Relaxed point defects in LiCu5B12O24 (I-4)

Each is one defect in a periodic cell, named by the atoms that it adds and removes. Nearby atoms may have rearranged, and its site needn't be the most stable one. Unless it was free, the lattice is the bulk crystal's, which may come from another functional.

One O vacancy (B24Cu10Li2O47, net moment 10 μB), relaxed in r2SCAN:
83
Lattice="-5.7548 -5.7548 -2.7815 0 11.5096 0 0 0 -11.1259" pbc="T T T"
B -5.748 2.919 -13.232
B -3.886 7.125 -12.73
O -4.991 1.832 -12.554
O -4.012 -0.722 -12.524
O -4.848 -3.526 -12.267
O -2.89 6.727 -11.872
B -2.863 0.032 -11.809
O -2.899 2.907 -11.839
Cu -2.87 4.782 -11.793
O -0.894 7.952 -11.454
B -4.074 2.141 -11.423
O -1.911 -0.848 -11.226
O -0.799 1.889 -11.079
O -3.594 0.866 -10.858
B -2.158 7.49 -10.844
O -2.944 -2.876 -10.46
Cu -4.83 -2.874 -10.38
O -4.803 2.883 -10.431
B -0.043 2.902 -10.449
B -2.157 -1.677 -10.064
O -3.612 4.908 -10.001
O -0.778 3.963 -9.769
Cu -0.079 5.819 -9.672
O -1.849 6.574 -9.748
O -0.883 9.357 -9.496
B -4.074 3.62 -9.408
O -2.892 -0.952 -9.053
O -2.855 2.854 -9.067
Cu -2.862 0.952 -9.02
B -2.91 5.783 -9.029
O -4.907 -2.141 -8.606
B -1.705 3.634 -8.641
O -3.892 6.588 -8.389
O -4.928 3.878 -8.278
Li -5.747 5.761 -8.345
O -2.149 4.918 -8.084
B -3.625 -1.687 -8.041
B -5.717 2.864 -7.654
O -0.962 2.872 -7.663
O -2.844 8.658 -7.632
Cu -0.95 8.67 -7.646
B -3.615 7.449 -7.272
O -2.139 0.838 -7.201
O -4.956 1.792 -6.963
O -3.93 -0.792 -6.912
Cu -5.738 -0.003 -6.946
O -4.901 -3.599 -6.693
B -1.684 2.129 -6.633
O -2.891 2.905 -6.288
Cu -2.894 4.813 -6.269
B -2.85 -0.034 -6.231
O -2.874 6.721 -6.249
B -4.03 2.112 -5.864
O -0.857 7.921 -5.823
O -1.866 -0.845 -5.559
O -0.828 1.879 -5.507
O -3.567 0.847 -5.263
B -2.12 7.442 -5.259
Cu -4.807 -2.899 -4.92
O -4.748 2.871 -4.861
B -0.025 2.878 -4.874
O -2.915 -2.914 -4.791
B -2.127 -1.729 -4.477
O -3.584 4.911 -4.43
O -0.781 3.962 -4.181
O -1.809 6.554 -4.119
O -0.86 9.315 -3.859
B -4.044 3.633 -3.842
Cu -2.753 0.99 -3.501
O -2.842 2.87 -3.479
B -2.863 5.763 -3.473
O -2.825 -0.977 -3.389
O -4.874 -2.143 -3.087
B -1.682 3.653 -3.069
O -4.942 3.91 -2.751
O -3.916 6.612 -2.849
B -3.898 -1.311 -2.627
O -2.17 4.918 -2.486
O -0.952 2.912 -2.069
Cu -0.86 8.65 -2.092
O -2.133 0.874 -1.654
B -1.685 2.16 -1.069
Li -0.1 -0.05 -0.215
